Relaxed surfaces of ZrTiO4 (Pca21)

Miller indices refer to the conventional cell with roughly a = 5.4 Å, b = 9.7 Å, c = 5.0 Å. A slab's termination, or an adsorbate's site, needn't be the most stable one. Unless it was free, the lattice is the bulk crystal's, which may come from another functional.

A (100) slab (32 O, 8 Ti and 8 Zr atoms), relaxed in r2SCAN:
48
Lattice="5.0404 0 0 0 9.6132 0 0 0 25.0789" pbc="T T F"
O 2.613 2.592 7.546
O 0.012 0.023 7.584
O 4.799 4.812 7.729
O 2.683 7.139 7.671
Ti 1.253 3.669 8.197
Zr 1.265 8.413 8.523
Zr 3.892 1.354 8.585
Ti 3.661 5.962 8.66
O 2.122 4.889 9.184
O 0.483 2.439 9.27
O 2.486 0.13 9.359
O 0.009 7.096 9.427
O 0.022 0.022 10.259
O 2.571 7.106 10.267
O 3.03 2.408 10.365
O 4.56 4.897 10.5
Ti 1.175 5.913 10.807
Zr 1.448 1.277 11.09
Zr 3.963 8.247 11.317
Ti 3.7 3.674 11.545
O 2.006 4.639 11.862
O 0.529 7.127 12.032
O 0.077 2.464 12.126
O 2.472 9.46 12.093
O 2.597 2.464 12.953
O 3.049 7.127 13.047
O 4.992 9.46 12.986
O 4.526 4.639 13.217
Ti 1.179 3.674 13.534
Zr 1.443 8.247 13.762
Zr 3.968 1.277 13.989
Ti 3.696 5.913 14.272
O 2.04 4.897 14.579
O 0.51 2.408 14.714
O 2.542 0.022 14.82
O 0.051 7.106 14.812
O 5.006 0.13 15.72
O 2.529 7.096 15.652
O 3.003 2.439 15.809
O 4.642 4.889 15.895
Ti 1.141 5.962 16.419
Zr 1.372 1.354 16.494
Zr 3.785 8.413 16.555
Ti 3.773 3.669 16.882
O 2.279 4.812 17.35
O 0.163 7.139 17.408
O 2.533 0.023 17.495
O 0.093 2.592 17.533

A (110) slab (48 O, 12 Ti and 12 Zr atoms), relaxed in r2SCAN with the first 30 atoms held:
72
Lattice="5.0404 0 0 0 11.0276 0 0 0 29.4117" pbc="T T F"
Ti 1.152 10.292 11.988
O 4.942 3.392 12.21
O 4.509 9.309 12.244
Zr 3.997 5.182 12.361
O 0.556 6.542 12.434
O 0.556 0.925 12.491
O 3.076 1.401 13.337
O 3.076 7.017 13.279
Zr 1.477 2.76 13.409
O 1.988 9.661 13.527
O 2.422 4.551 13.561
Ti 3.672 8.678 13.783
O 4.942 5.019 14.394
Zr 1.477 6.372 14.478
O 4.509 10.352 14.757
O 0.067 7.931 14.891
Ti 3.672 0.967 15.018
O 0.067 2.302 14.956
O 2.587 8.288 15.525
Ti 1.152 9.623 15.463
O 2.587 2.658 15.59
O 1.988 0.238 15.724
Zr 3.997 4.217 16.003
O 2.422 5.57 16.087
Ti 1.152 1.912 16.698
O 4.942 6.039 16.92
O 4.509 0.929 16.954
Zr 3.997 7.83 17.072
O 0.556 9.189 17.144
O 0.556 3.573 17.202
O 0.266 0.981 7.378
O 0.744 3.926 7.825
Zr 4.355 2.662 7.898
O 3.238 4.503 8.492
O 2.756 9.939 8.621
Zr 1.414 0.419 8.882
O 2.666 1.986 8.901
O 1.977 6.959 8.895
Ti 3.519 6.176 9.229
O 0.169 2.281 9.737
Zr 1.586 3.905 9.676
O 4.505 7.8 9.821
Ti 3.527 9.446 10.153
O 0.007 10.687 10.198
O 0.069 5.323 10.252
Ti 1.069 7.032 10.679
O 2.599 5.668 10.823
O 2.57 0.074 10.92
O 1.966 8.656 11.007
Zr 3.978 1.624 11.345
O 2.464 2.994 11.371
O 3.097 9.64 17.972
O 3.04 4.003 18.096
Zr 1.499 5.325 18.098
O 2.036 1.391 18.245
O 2.544 7.11 18.4
Ti 3.747 0.224 18.596
O 4.99 7.731 19.14
Zr 1.558 9.046 19.243
O 4.482 1.921 19.487
O 4.973 4.929 19.565
O 0.147 10.58 19.56
Ti 1.24 1.201 19.898
Ti 3.525 3.467 19.932
O 2.52 10.939 20.142
O 2.403 5.228 20.332
Zr 3.716 6.848 20.401
O 1.883 2.761 20.661
O 2.445 8.245 20.829
Ti 0.713 4.701 21.226
O 4.416 3.549 21.579
O 5.04 6.216 21.83

A (121) slab (64 O, 16 Ti and 16 Zr atoms), relaxed in r2SCAN with the first 40 atoms held:
96
Lattice="7.3892 0 0 -0.5127 12.1141 0 0 0 26.4502" pbc="T T F"
O 3.38 5.654 11.113
O 0.254 8.975 11.113
O 4.903 8.847 11.293
Ti 4.858 1.005 11.44
Ti 6.321 10.184 11.512
O 1.219 2.423 11.567
Zr 2.844 3.744 11.732
O 4.53 11.284 11.691
Ti 1.729 0.684 11.859
Zr 6.738 3.631 11.88
Zr 0.868 6.949 11.867
Ti 3.192 9.863 11.93
Zr 4.763 6.835 12.015
O 0.962 4.929 12.057
O 2.652 8.028 12.362
O 6.18 1.704 12.504
O 3.44 1.563 12.675
O 1.866 10.954 12.651
O 5.356 4.809 12.787
O 6.633 7.451 13.101
O 6.505 10.418 13.35
O 1.189 0.744 13.743
O 2.937 4.085 13.732
O 3.842 9.577 13.917
O -0.058 3.411 14.037
O 4.205 6.733 14.038
O 1.464 6.604 14.218
Ti 2.882 7.941 14.436
Ti 0.907 10.877 14.365
O 5.17 0.18 14.492
O 1.091 9.041 14.616
Zr 6.795 1.501 14.657
Zr 3.3 1.388 14.805
Zr 4.819 4.706 14.792
Ti 5.167 10.556 14.784
Zr 1.325 4.592 14.94
Ti -0.246 7.62 14.855
O 4.913 2.686 14.982
O 6.602 5.785 15.287
O 2.229 11.575 15.429
O 6.506 2.83 7.62
O 0.888 5.118 7.922
O 2.501 8.585 7.922
O 3.765 1.859 8.047
O 6.81 7.861 8.151
O 3.641 11.145 8.18
O 4.675 4.743 8.435
O 0.918 11.075 8.463
Ti 2.953 0.259 8.611
Ti 0.666 3.374 8.56
O 1.072 1.403 8.668
Ti 5.092 2.865 8.757
Zr 6.306 6.078 8.859
Zr 4.138 9.235 8.939
Zr 2.785 5.743 9.024
Zr 0.867 8.997 8.967
O 4.411 7.15 9.099
Ti 7.307 0.006 9.2
O 6.008 10.347 9.394
O 2.273 3.878 9.631
O 5.82 1.068 9.704
O 6.85 3.921 9.829
O 1.381 6.983 9.879
O 2.643 9.673 10.229
O 3.048 0.49 10.47
O 4.621 2.978 10.817
O 6.369 6.349 10.835
O -0.151 11.86 11.014
O 5.853 8.687 15.629
O 6.89 11.447 15.596
O 1.898 2.59 15.736
O 3.187 5.231 16.037
O 3.137 8.147 16.256
O 4.63 10.641 16.624
O 6.929 1.702 16.667
O 0.422 7.329 16.895
O 3.869 1.187 16.986
O 0.743 4.547 17.008
O 5.382 4.385 17.162
Ti 6.756 5.78 17.17
Ti 4.97 8.755 17.483
O 1.197 10.063 17.51
Zr 2.8 11.353 17.479
Ti 1.987 8.259 17.663
Zr 6.717 11.421 17.689
Zr 1.402 2.564 17.797
Ti 3.64 5.329 17.786
O 5.202 6.809 17.826
Zr 5.495 2.215 17.96
O 1.543 0.463 18.147
O 3.133 3.653 18.433
O 3.415 9.374 18.434
O 6.19 9.581 18.425
O 2.54 6.662 18.467
O 5.778 0.331 18.664
O 7.174 2.845 18.917

A (120) slab (48 O, 12 Ti and 12 Zr atoms), relaxed in r2SCAN:
72
Lattice="5.0404 0 0 0 14.4635 0 0 0 25.1563" pbc="T T F"
O 1.512 13.594 7.114
O 0.987 2.53 7.169
O 1.597 6.239 7.194
O 1.015 10.101 7.17
Ti 1.544 11.801 7.748
Ti 1.062 0.794 7.822
Zr 1.201 8.165 7.815
Zr 1.34 4.401 7.929
O 3.221 11.344 8.108
O 4.45 7.608 8.251
O 4.429 0.395 8.367
O 3.126 3.848 8.477
O 1.94 1.058 9.436
O 0.764 12.044 9.409
O 0.282 4.833 9.61
O 2.106 8.434 9.576
Zr 3.994 11.186 9.939
Ti 3.685 0.414 10.007
Zr 3.841 7.398 10.139
Ti 3.685 3.904 10.204
O 3.125 13.101 10.233
O 4.754 9.338 10.33
O 4.505 2.215 10.418
O 2.758 5.68 10.393
O 2.016 3.346 11.098
O 0.149 14.404 11.198
O 0.485 7.01 11.323
O 2.436 10.805 11.267
Ti 1.112 1.735 11.361
Ti 1.186 5.313 11.455
Zr 1.514 12.869 11.486
Zr 1.309 9.167 11.604
O 2.612 0.602 11.862
O 5.015 11.532 11.896
O 4.561 4.449 12.042
O 2.959 7.962 12.075
O 0.439 1.796 13.081
O 2.04 5.31 13.114
O 0.092 9.156 13.294
O 2.495 12.69 13.26
Zr 3.83 0.591 13.553
Ti 3.706 4.446 13.702
Zr 4.034 11.353 13.671
O 3.005 2.749 13.833
Ti 3.632 8.024 13.795
O 4.956 13.418 13.889
O 2.669 9.818 13.959
O 4.536 6.413 14.059
O 1.985 7.544 14.739
O 2.234 0.421 14.826
O 0.238 4.079 14.763
O 0.605 11.121 14.924
Zr 1.32 2.36 15.017
Ti 1.164 5.855 14.952
Ti 1.165 9.344 15.149
Zr 1.474 13.036 15.217
O 2.802 4.926 15.546
O 4.627 1.325 15.58
O 4.46 8.7 15.72
O 3.285 12.178 15.748
O 0.606 5.91 16.68
O 1.909 9.363 16.789
O 1.93 2.15 16.905
O 0.701 12.878 17.048
Zr 3.861 5.357 17.227
Zr 3.721 1.594 17.341
Ti 3.583 8.965 17.335
Ti 4.064 12.421 17.408
O 4.117 3.519 17.962
O 3.507 7.229 17.987
O 4.032 10.628 18.042
O 3.535 14.121 17.986
